Relaxed surfaces of Ba7Nb2O12 (R32)

Miller indices refer to the conventional cell with roughly a = 10.3 Å, c = 12.6 Å. A slab's termination, or an adsorbate's site, needn't be the most stable one. Unless it was free, the lattice is the bulk crystal's, which may come from another functional.

A (01-12) slab with H added as an adsorbate (Ba28HNb8O48, net moment 1 μB), relaxed in r2SCAN with the first 53 atoms held:
85
Lattice="7.2446 0 0 0 20.4532 0 0 0 26.0639" pbc="T T F"
Ba 6.88 5.286 6.541
Ba 3.907 13.839 6.902
Ba 7.132 1.357 6.986
O 5.008 6.217 7.527
O 1.098 19.466 7.546
O 1.349 9.08 7.63
O 4.662 16.255 7.6
O 6.088 3.508 7.948
O 2.512 11.91 8.11
O 2.027 1.611 8.152
O 5.779 13.725 8.323
Ba 6.032 18.428 8.414
Ba 6.181 8.546 8.544
Ba 2.401 17.052 8.6
Ba 2.557 7.039 8.656
O 0.146 5.784 8.877
Nb 1.876 10.343 8.945
O 3.64 19.725 9.015
O 7.159 16.077 9.145
Nb 1.864 20.356 9.077
O 3.689 9.521 9.225
O 6.836 0.648 9.26
O 3.555 4.431 9.286
Nb 5.291 5.142 9.291
O 7.24 10.9 9.29
O 3.369 14.63 9.289
Nb 5.284 15.345 9.38
Ba 4.535 1.898 9.779
Ba 0.954 13.539 9.796
Ba 1.123 3.412 9.945
Ba 4.577 12.082 10.093
O 4.981 6.766 10.238
O 4.821 17.082 10.301
O 1.223 18.81 10.276
O 1.183 8.429 10.415
O 2.184 0.957 10.837
O 5.954 4.082 10.777
O 2.214 11.221 10.886
O 5.802 14.412 11.006
Ba 7.192 0.079 11.782
Ba 7.192 6.56 11.782
Ba 3.569 8.733 11.782
Ba 7.192 10.238 11.782
Ba 7.192 16.738 11.782
Ba 3.569 18.86 11.782
O 1.337 14.412 12.558
O 4.955 0.957 12.727
O 4.925 11.221 12.678
O 1.185 4.082 12.787
O 5.955 8.429 13.149
O 2.157 6.766 13.326
O 2.318 17.082 13.263
O 5.916 18.81 13.288
Ba 2.54 11.958 13.492
Ba 6.019 3.446 13.636
Ba 2.564 1.938 13.831
Ba 6.146 13.522 13.763
Nb 1.862 15.322 14.102
O 0.233 0.654 14.319
O 3.581 4.433 14.267
Nb 1.83 5.146 14.288
O 3.456 9.54 14.348
O 7.162 10.921 14.264
O 3.779 14.801 14.415
O 0.069 16.09 14.509
O 3.505 19.718 14.527
Nb 5.275 20.44 14.483
Nb 5.291 10.293 14.6
O 7.043 5.799 14.729
Ba 4.616 6.955 14.961
Ba 0.979 8.458 15.05
Ba 4.777 17.205 15.044
Ba 1.067 18.629 15.014
O 1.423 13.776 15.263
O 5.054 1.636 15.412
O 4.644 11.921 15.406
O 1.065 3.498 15.602
O 5.807 9.086 15.93
O 2.208 6.233 16.022
O 6.022 19.467 16.003
O 2.475 16.365 16.259
Ba 7.157 1.441 16.716
Ba 3.341 13.683 16.651
H 1.643 16.29 16.737
Ba 0.459 5.223 17.207

A (01-12) slab with H added as an adsorbate (Ba28HNb8O48, net moment 0.5 μB), relaxed in r2SCAN with the first 53 atoms held:
85
Lattice="7.2446 0 0 0 20.4532 0 0 0 26.0639" pbc="T T F"
Ba 6.88 5.286 6.541
Ba 3.907 13.839 6.902
Ba 7.132 1.357 6.986
O 5.008 6.217 7.527
O 1.098 19.466 7.546
O 1.349 9.08 7.63
O 4.662 16.255 7.6
O 6.088 3.508 7.948
O 2.512 11.91 8.11
O 2.027 1.611 8.152
O 5.779 13.725 8.323
Ba 6.032 18.428 8.414
Ba 6.181 8.546 8.544
Ba 2.401 17.052 8.6
Ba 2.557 7.039 8.656
O 0.146 5.784 8.877
Nb 1.876 10.343 8.945
O 3.64 19.725 9.015
O 7.159 16.077 9.145
Nb 1.864 20.356 9.077
O 3.689 9.521 9.225
O 6.836 0.648 9.26
O 3.555 4.431 9.286
Nb 5.291 5.142 9.291
O 7.24 10.9 9.29
O 3.369 14.63 9.289
Nb 5.284 15.345 9.38
Ba 4.535 1.898 9.779
Ba 0.954 13.539 9.796
Ba 1.123 3.412 9.945
Ba 4.577 12.082 10.093
O 4.981 6.766 10.238
O 4.821 17.082 10.301
O 1.223 18.81 10.276
O 1.183 8.429 10.415
O 2.184 0.957 10.837
O 5.954 4.082 10.777
O 2.214 11.221 10.886
O 5.802 14.412 11.006
Ba 7.192 0.079 11.782
Ba 7.192 6.56 11.782
Ba 3.569 8.733 11.782
Ba 7.192 10.238 11.782
Ba 7.192 16.738 11.782
Ba 3.569 18.86 11.782
O 1.337 14.412 12.558
O 4.955 0.957 12.727
O 4.925 11.221 12.678
O 1.185 4.082 12.787
O 5.955 8.429 13.149
O 2.157 6.766 13.326
O 2.318 17.082 13.263
O 5.916 18.81 13.288
Ba 2.581 12.241 13.345
Ba 6.02 3.404 13.634
Ba 6.117 13.647 13.685
Ba 2.581 1.889 13.84
Nb 1.819 15.398 14.21
O 0.248 0.647 14.333
O 3.604 4.444 14.253
Nb 1.838 5.116 14.284
O 0.076 11.06 14.302
O 3.737 14.627 14.276
O 3.373 9.532 14.376
O 7.192 16.072 14.413
O 3.498 19.704 14.531
Nb 5.277 20.385 14.482
Nb 5.081 10.291 14.573
O 7.058 5.816 14.755
Ba 4.631 6.899 14.992
Ba 0.935 8.379 15.048
Ba 4.714 17.122 15.006
H 0.31 11.599 15.072
Ba 1.071 18.526 15.133
O 1.313 13.661 15.222
O 5.053 1.612 15.401
O 4.655 11.904 15.413
O 1.112 3.52 15.582
O 5.794 9.164 15.872
O 2.24 6.241 16.024
O 2.419 16.22 15.953
O 6.015 19.458 16.019
Ba 7.136 1.407 16.693
Ba 3.188 13.814 16.652
Ba 0.559 5.18 17.256
